Relaxed structures from a DFT study of Fe on Si's site at the perfect screw dislocation in Si (Fd-3m)

They can include metastable forms and reference structures, such as a clean host or a free molecule. Learned potentials proposed many of the starting structures, and made any amorphous part.

The defect in the dipole's cell (FeSi575, net moment 4 μB), relaxed in r2SCAN:
576
Lattice="20.3435 -18.8596 1.9249 19.8426 18.8596 -1.9245 0 0 15.3992" pbc="T T T"
Si 28.887 9.814 -0.955
Si 13.288 8.965 -0.688
Si 26.652 9.075 -0.733
Si 13.282 6.609 -0.624
Si 15.507 9.773 -0.551
Si 24.411 13.014 -0.577
Si 17.764 5.874 -0.459
Si 24.435 5.926 -0.531
Si 19.973 9.04 -0.492
Si 22.194 9.847 -0.535
Si 15.506 12.132 -0.519
Si 22.188 12.207 -0.486
Si 19.981 6.683 -0.449
Si 17.723 12.937 -0.445
Si 17.792 3.519 -0.318
Si 17.702 15.293 -0.315
Si 19.912 16.112 -0.296
Si 19.85 18.466 -0.052
Si 15.736 0.358 -0.026
Si 39.062 0.398 0.002
Si 13.571 -0.456 0.051
Si 5.597 0.446 0.076
Si 28.785 0.534 0.288
Si 24.653 -3.499 0.401
Si 13.505 -2.815 0.363
Si 5.487 2.791 0.353
Si 34.52 3.472 0.387
Si 26.872 -2.691 0.542
Si 32.303 2.648 0.51
Si 11.319 -3.703 0.646
Si 7.719 3.512 0.606
Si 11.306 -6.022 0.721
Si 7.712 5.887 0.703
Si 29.148 -6.67 0.842
Si 30.01 6.67 0.846
Si 30.017 9.029 0.922
Si 9.053 -6.686 1.044
Si 9.93 9.018 0.973
Si 9.928 6.654 1.051
Si 31.363 -5.901 1.187
Si 27.748 3.685 1.246
Si 27.759 6.004 1.171
Si 12.166 9.761 1.193
Si 25.543 9.852 1.239
Si 31.354 -3.526 1.282
Si 14.411 5.843 1.347
Si 25.543 12.217 1.299
Si 6.764 -2.661 1.376
Si 12.205 2.677 1.351
Si 16.633 6.644 1.44
Si 23.322 6.708 1.405
Si 16.628 9.002 1.39
Si 23.316 9.066 1.372
Si 18.847 9.808 1.432
Si 14.382 12.913 1.394
Si 4.543 -3.48 1.495
Si 33.585 -2.802 1.53
Si 25.563 2.794 1.531
Si 14.427 3.484 1.494
Si 21.103 5.902 1.483
Si 18.839 12.164 1.474
Si 21.056 12.973 1.462
Si 10.287 -0.55 1.603
Si 18.916 2.731 1.64
Si 21.126 3.545 1.617
Si 21.028 15.328 1.6
Si 33.474 -0.457 1.807
Si 25.499 0.434 1.842
Si 23.335 -0.384 1.921
Si 2.191 0.439 1.889
Si 12.406 0.352 1.885
Si 18.989 0.38 1.907
Si 35.698 0.363 1.907
Si 16.784 -0.439 1.956
Si 6.677 -0.336 2.023
Si 19.155 -16.104 2.173
Si 21.356 -15.261 2.173
Si 21.281 -3.549 2.215
Si 16.834 -2.794 2.19
Si 21.331 -12.876 2.3
Si 14.62 -3.594 2.294
Si 23.49 -2.727 2.259
Si 35.654 2.706 2.261
Si 4.361 3.585 2.277
Si 16.873 -12.212 2.372
Si 23.569 -12.126 2.399
Si 16.861 -9.854 2.446
Si 19.073 -9.065 2.414
Si 19.09 -6.709 2.358
Si 14.632 -5.948 2.426
Si 21.31 -5.905 2.355
Si 14.653 -13.025 2.463
Si 23.599 -9.769 2.452
Si 25.8 -6.623 2.52
Si 10.155 -2.773 2.513
Si 12.409 -9.093 2.626
Si 25.814 -8.977 2.595
Si 12.416 -6.744 2.633
Si 28.044 -3.492 2.586
Si 31.15 3.48 2.555
Si 28.035 -5.86 2.707
Si 8.815 2.87 2.653
Si 31.147 5.845 2.695
Si 28.802 0.56 2.808
Si 8.711 0.564 2.929
Si 28.889 9.829 2.901
Si 7.934 -5.866 3.035
Si 11.061 5.85 3.044
Si 32.511 -6.748 3.11
Si 28.903 2.866 3.085
Si 26.659 9.075 3.144
Si 7.946 -3.496 3.152
Si 30.251 -2.77 3.229
Si 11.063 3.483 3.183
Si 13.286 6.634 3.232
Si 26.658 6.717 3.157
Si 13.281 8.997 3.168
Si 24.436 5.932 3.328
Si 15.507 9.78 3.3
Si 22.191 9.84 3.311
Si 15.499 12.137 3.331
Si 24.407 13.005 3.26
Si 34.713 -3.59 3.448
Si 17.757 5.867 3.388
Si 19.976 6.676 3.397
Si 19.971 9.034 3.354
Si 22.186 12.199 3.36
Si 17.717 12.942 3.407
Si 36.925 -2.783 3.55
Si 3.392 -2.706 3.473
Si 15.565 2.694 3.475
Si 17.781 3.509 3.527
Si 24.453 3.577 3.455
Si 17.693 15.298 3.539
Si 22.244 2.766 3.564
Si 19.904 16.111 3.56
Si 26.768 -0.341 3.714
Si 3.239 -0.36 3.806
Si 36.874 -0.43 3.78
Si 15.608 0.351 3.831
Si 22.291 0.415 3.833
Si 39.08 0.389 3.829
Si 19.831 18.461 3.823
Si 13.381 -0.462 3.933
Si 20.102 -0.406 3.862
Si 5.407 0.443 3.893
Si 32.498 0.356 3.855
Si 22.488 -16.061 4.08
Si 18.028 -15.337 4.134
Si 17.951 -3.568 4.135
Si 20.164 -2.759 4.109
Si 30.38 -0.548 4.136
Si 24.638 -3.487 4.247
Si 13.491 -2.806 4.212
Si 5.472 2.801 4.204
Si 34.517 3.488 4.248
Si 18.003 -12.981 4.271
Si 24.686 -12.921 4.328
Si 20.218 -12.159 4.257
Si 20.215 -9.804 4.326
Si 15.754 -6.729 4.34
Si 22.442 -6.658 4.307
Si 17.972 -5.922 4.27
Si 13.532 -12.242 4.435
Si 15.735 -9.085 4.379
Si 22.446 -9.016 4.352
Si 24.665 -5.849 4.4
Si 26.857 -2.666 4.363
Si 32.296 2.68 4.388
Si 26.912 -12.145 4.505
Si 13.522 -9.889 4.512
Si 26.931 -9.791 4.53
Si 11.258 -3.527 4.46
Si 7.659 3.688 4.492
Si 11.265 -5.902 4.558
Si 7.671 6.006 4.568
Si 29.153 -6.684 4.697
Si 30.014 6.652 4.687
Si 29.155 -9.042 4.775
Si 9.939 9.026 4.828
Si 30.01 9.015 4.769
Si 9.049 -6.667 4.902
Si 9.925 6.667 4.896
Si 31.404 -6.021 5.022
Si 27.799 5.885 5.034
Si 31.414 -3.702 5.095
Si 27.808 3.51 5.131
Si 12.166 9.777 5.073
Si 25.527 9.876 5.087
Si 6.773 -2.693 5.196
Si 12.215 2.647 5.228
Si 14.411 5.829 5.195
Si 16.629 8.999 5.238
Si 23.31 9.069 5.223
Si 25.529 12.231 5.151
Si 4.549 -3.495 5.33
Si 14.435 3.466 5.348
Si 21.095 5.907 5.332
Si 16.633 6.639 5.29
Si 23.312 6.711 5.256
Si 18.85 9.805 5.28
Si 18.843 12.163 5.32
Si 14.384 12.913 5.253
Si 21.063 12.973 5.31
Si 33.598 -2.812 5.378
Si 8.692 0.533 5.45
Si 25.577 2.786 5.381
Si 21.039 15.331 5.446
Si 18.907 2.734 5.486
Si 21.117 3.551 5.464
Si 33.663 -0.453 5.688
Si 6.572 -0.368 5.727
Si 18.969 0.381 5.734
Si 25.688 0.442 5.66
Si 16.779 -0.436 5.763
Si 23.463 -0.374 5.762
Si 2.195 0.419 5.795
Si 35.828 0.362 5.764
Si 12.303 0.322 5.88
Si 19.164 -16.12 6.017
Si 21.374 -15.305 6.036
Si 16.824 -2.786 6.035
Si 14.614 -3.596 6.141
Si 21.291 -3.532 6.069
Si 23.507 -2.716 6.118
Si 35.674 2.702 6.102
Si 4.358 3.578 6.135
Si 21.352 -12.95 6.165
Si 16.879 -12.21 6.222
Si 19.094 -6.693 6.204
Si 21.315 -5.888 6.208
Si 14.658 -13.014 6.322
Si 23.572 -12.149 6.252
Si 16.876 -9.853 6.28
Si 23.568 -9.794 6.291
Si 19.099 -9.047 6.251
Si 14.63 -5.951 6.267
Si 25.797 -9.014 6.424
Si 12.406 -6.733 6.437
Si 25.789 -6.652 6.362
Si 28.01 -3.501 6.408
Si 8.823 2.755 6.359
Si 31.12 3.481 6.433
Si 12.395 -9.09 6.452
Si 28.014 -5.867 6.548
Si 10.165 -2.883 6.506
Si 31.131 5.85 6.553
Si 30.359 -0.579 6.658
Si 28.882 9.816 6.746
Si 10.267 -0.577 6.782
Si 7.917 -5.86 6.894
Si 30.257 -2.885 6.935
Si 11.044 5.845 6.886
Si 32.506 -6.728 7.009
Si 7.915 -3.495 7.032
Si 11.031 3.477 7.005
Si 26.648 6.727 6.958
Si 13.291 8.964 7.012
Si 26.649 9.076 6.967
Si 28.912 2.756 7.078
Si 13.282 6.608 7.075
Si 15.509 9.772 7.149
Si 24.411 13.012 7.124
Si 17.763 5.874 7.241
Si 24.434 5.927 7.169
Si 19.973 9.04 7.207
Si 22.194 9.847 7.165
Si 15.506 12.13 7.18
Si 22.188 12.206 7.214
Si 34.709 -3.593 7.303
Si 3.414 -2.718 7.318
Si 15.582 2.702 7.337
Si 24.447 3.572 7.299
Si 19.981 6.683 7.251
Si 17.723 12.934 7.255
Si 36.919 -2.783 7.41
Si 22.236 2.765 7.404
Si 17.792 3.519 7.382
Si 17.702 15.289 7.384
Si 19.912 16.106 7.405
Si 32.393 0.322 7.559
Si 22.287 0.412 7.637
Si 19.851 18.458 7.649
Si 3.372 -0.375 7.669
Si 20.081 -0.406 7.688
Si 26.664 -0.372 7.707
Si 36.872 -0.434 7.678
Si 15.736 0.36 7.678
Si 39.061 0.386 7.703
Si 13.571 -0.455 7.753
Si 5.596 0.444 7.775
Si 22.49 -16.089 7.947
Si 18.04 -15.338 7.977
Si 17.943 -3.567 7.981
Si 20.155 -2.757 7.956
Si 28.783 0.532 7.986
Si 18.012 -12.985 8.118
Si 20.23 -12.178 8.1
Si 17.966 -5.923 8.118
Si 24.646 -3.506 8.1
Si 13.505 -2.813 8.066
Si 5.487 2.788 8.052
Si 34.522 3.468 8.084
Si 24.69 -12.926 8.19
Si 20.226 -9.825 8.162
Si 15.749 -9.085 8.22
Si 22.447 -9.021 8.204
Si 15.746 -6.728 8.19
Si 22.439 -6.664 8.156
Si 24.663 -5.864 8.247
Si 26.866 -2.696 8.241
Si 32.303 2.646 8.208
Si 13.52 -12.231 8.286
Si 11.319 -3.702 8.347
Si 7.72 3.51 8.305
Si 26.906 -12.128 8.403
Si 13.519 -9.867 8.352
Si 26.911 -9.777 8.399
Si 11.307 -6.021 8.423
Si 7.712 5.885 8.401
Si 29.146 -6.671 8.541
Si 30.008 6.669 8.544
Si 29.148 -9.035 8.62
Si 30.015 9.028 8.621
Si 9.053 -6.685 8.745
Si 9.928 6.653 8.75
Si 9.933 9.017 8.67
Si 31.361 -5.902 8.887
Si 27.747 3.685 8.945
Si 27.757 6.004 8.87
Si 12.168 9.76 8.891
Si 25.542 9.851 8.94
Si 31.352 -3.527 8.981
Si 14.411 5.843 9.048
Si 25.543 12.216 9
Si 6.763 -2.662 9.076
Si 12.205 2.677 9.051
Si 16.633 6.644 9.141
Si 23.321 6.708 9.105
Si 16.628 9.001 9.091
Si 23.315 9.066 9.073
Si 18.848 9.807 9.132
Si 14.383 12.913 9.093
Si 4.544 -3.483 9.196
Si 33.583 -2.804 9.229
Si 25.563 2.793 9.23
Si 14.426 3.485 9.194
Si 21.103 5.902 9.183
Si 18.839 12.163 9.175
Si 21.056 12.97 9.163
Si 10.286 -0.549 9.304
Si 18.915 2.732 9.341
Si 21.126 3.545 9.317
Si 21.029 15.325 9.302
Si 33.472 -0.46 9.506
Si 25.498 0.434 9.541
Si 23.334 -0.384 9.62
Si 2.199 0.414 9.595
Si 12.406 0.353 9.586
Si 18.989 0.38 9.609
Si 35.696 0.357 9.605
Si 16.784 -0.44 9.662
Si 6.676 -0.337 9.723
Si 19.157 -16.123 9.872
Si 21.369 -15.309 9.887
Si 21.279 -3.545 9.915
Si 16.837 -2.796 9.899
Si 21.35 -12.956 10.013
Si 19.091 -6.708 10.05
Si 14.622 -3.593 9.996
Si 23.489 -2.726 9.96
Si 35.651 2.7 9.959
Si 4.362 3.577 9.978
Si 16.877 -12.225 10.067
Si 23.567 -12.147 10.104
Si 16.873 -9.867 10.127
Si 23.567 -9.789 10.147
Si 19.095 -9.064 10.079
Si 14.635 -5.948 10.128
Si 21.309 -5.899 10.057
Si 14.653 -13.028 10.16
Si 25.792 -6.629 10.219
Si 10.154 -2.772 10.214
Si 12.407 -9.092 10.323
Si 25.789 -8.984 10.281
Si 12.418 -6.744 10.335
Si 28.04 -3.497 10.286
Si 31.148 3.478 10.253
Si 28.029 -5.864 10.405
Si 8.814 2.87 10.353
Si 31.143 5.843 10.392
Si 28.8 0.559 10.508
Si 8.71 0.564 10.629
Si 28.889 9.828 10.601
Si 7.934 -5.865 10.736
Si 11.06 5.85 10.744
Si 32.511 -6.748 10.809
Si 28.901 2.865 10.784
Si 26.659 9.074 10.844
Si 7.946 -3.496 10.853
Si 30.248 -2.773 10.928
Si 11.062 3.483 10.883
Si 13.285 6.634 10.932
Si 26.658 6.716 10.857
Si 13.281 8.997 10.868
Si 24.436 5.931 11.028
Si 15.507 9.781 10.999
Si 22.191 9.84 11.013
Si 15.499 12.138 11.03
Si 24.408 13.002 10.963
Si 34.713 -3.591 11.147
Si 17.757 5.867 11.089
Si 19.976 6.676 11.097
Si 19.971 9.033 11.055
Si 22.187 12.198 11.061
Si 17.718 12.943 11.107
Si 36.925 -2.785 11.249
Si 3.394 -2.714 11.178
Si 15.565 2.694 11.176
Si 17.781 3.509 11.228
Si 24.453 3.576 11.155
Si 17.694 15.3 11.239
Si 22.243 2.764 11.264
Si 19.905 16.113 11.26
Si 26.767 -0.342 11.413
Si 3.241 -0.372 11.514
Si 36.873 -0.431 11.478
Si 15.607 0.351 11.533
Si 22.29 0.413 11.534
Si 39.08 0.386 11.527
Si 19.831 18.465 11.524
Si 13.381 -0.462 11.634
Si 20.101 -0.41 11.563
Si 5.407 0.44 11.595
Si 32.494 0.352 11.554
Si 22.498 -16.097 11.784
Si 18.026 -15.349 11.829
Si 17.959 -3.592 11.842
Si 20.165 -2.764 11.813
Si 30.376 -0.551 11.837
Si 20.226 -12.19 11.941
Si 24.637 -3.49 11.946
Si 13.491 -2.807 11.913
Si 5.473 2.799 11.905
Si 34.509 3.48 11.945
Si 18.003 -12.994 11.969
Si 24.688 -12.929 12.032
Si 20.224 -9.835 11.999
Si 15.759 -6.736 12.043
Si 22.44 -6.665 12.006
Si 17.986 -5.956 11.984
Si 13.528 -12.247 12.129
Si 15.745 -9.092 12.063
Si 22.446 -9.023 12.061
Si 24.662 -5.853 12.1
Si 26.856 -2.668 12.063
Si 32.289 2.675 12.088
Si 26.913 -12.148 12.204
Si 13.527 -9.894 12.202
Si 26.924 -9.794 12.216
Si 11.259 -3.528 12.16
Si 7.659 3.688 12.193
Si 11.265 -5.902 12.258
Si 7.671 6.007 12.268
Si 29.151 -6.685 12.395
Si 30.014 6.65 12.386
Si 29.15 -9.043 12.465
Si 9.935 9.027 12.524
Si 30.015 9.014 12.465
Si 9.049 -6.668 12.602
Si 9.925 6.668 12.596
Si 31.403 -6.022 12.72
Si 27.799 5.884 12.734
Si 31.413 -3.703 12.794
Si 27.808 3.508 12.831
Si 12.164 9.777 12.77
Si 25.528 9.874 12.788
Si 6.773 -2.694 12.897
Si 12.215 2.648 12.928
Si 14.411 5.831 12.895
Si 16.628 9 12.938
Si 23.311 9.068 12.924
Si 25.53 12.229 12.853
Si 4.551 -3.499 13.034
Si 14.435 3.467 13.047
Si 21.095 5.905 13.032
Si 16.633 6.64 12.99
Si 23.312 6.71 12.956
Si 18.85 9.807 12.98
Si 18.843 12.165 13.02
Si 14.385 12.915 12.953
Si 21.063 12.975 13.01
Si 33.598 -2.813 13.078
Si 25.576 2.784 13.081
Si 21.039 15.334 13.146
Si 8.692 0.533 13.151
Si 18.907 2.732 13.186
Si 21.117 3.55 13.164
Si 33.661 -0.454 13.387
Si 6.572 -0.369 13.429
Si 18.969 0.379 13.434
Si 25.687 0.439 13.359
Si 16.78 -0.443 13.461
Si 23.462 -0.379 13.462
Si 2.193 0.425 13.497
Si 35.826 0.36 13.463
Si 12.302 0.322 13.579
Si 19.163 -16.122 13.717
Si 21.378 -15.32 13.727
Si 16.828 -2.795 13.733
Si 14.616 -3.6 13.839
Si 21.29 -3.546 13.771
Si 23.505 -2.722 13.819
Si 35.665 2.7 13.801
Si 4.359 3.581 13.835
Si 21.359 -12.96 13.852
Si 16.861 -12.225 13.911
Si 19.089 -9.138 13.927
Si 19.113 -6.754 13.929
Si 21.32 -5.907 13.918
Si 14.644 -13.024 14.019
Si 23.575 -12.146 13.953
Si 16.859 -9.872 13.977
Si 23.58 -9.79 13.999
Si 14.632 -5.955 13.968
Si 12.403 -9.092 14.148
Si 25.807 -9.016 14.117
Si 12.407 -6.735 14.135
Si 25.79 -6.654 14.062
Si 28.011 -3.501 14.108
Si 8.823 2.756 14.059
Si 31.12 3.481 14.133
Si 28.014 -5.867 14.247
Si 10.165 -2.883 14.206
Si 31.13 5.85 14.253
Si 30.359 -0.579 14.358
Si 10.267 -0.577 14.481
Si 7.917 -5.861 14.594
Si 30.258 -2.885 14.634
Si 11.044 5.846 14.586
Si 32.506 -6.727 14.708
Si 7.916 -3.496 14.731
Si 11.031 3.478 14.705
Si 26.649 6.725 14.659
Si 28.913 2.757 14.778
Si 34.711 -3.59 15.003
Si 3.413 -2.713 15.019
Si 15.582 2.702 15.034
Si 24.448 3.57 14.999
Si 36.92 -2.778 15.11
Si 22.236 2.763 15.104
Si 32.393 0.323 15.26
Si 22.287 0.409 15.336
Si 3.371 -0.366 15.37
Si 20.082 -0.411 15.387
Si 26.667 -0.369 15.406
Si 36.873 -0.427 15.378
Si 22.487 -16.076 15.651
Si 18.031 -15.342 15.673
Si 20.191 -12.171 15.735
Si 17.947 -3.582 15.677
Si 20.156 -2.764 15.656
Si 17.99 -12.982 15.814
Si 17.972 -5.943 15.82
Si 24.69 -12.923 15.89
Fe 20.248 -9.797 15.897
Si 15.75 -9.089 15.924
Si 22.484 -9.021 15.918
Si 15.747 -6.733 15.89
Si 22.458 -6.667 15.862
Si 24.673 -5.854 15.948
Si 13.519 -12.232 15.987
Si 26.907 -12.125 16.104
Si 13.521 -9.868 16.052
Si 26.914 -9.774 16.099
Si 29.149 -9.034 16.319
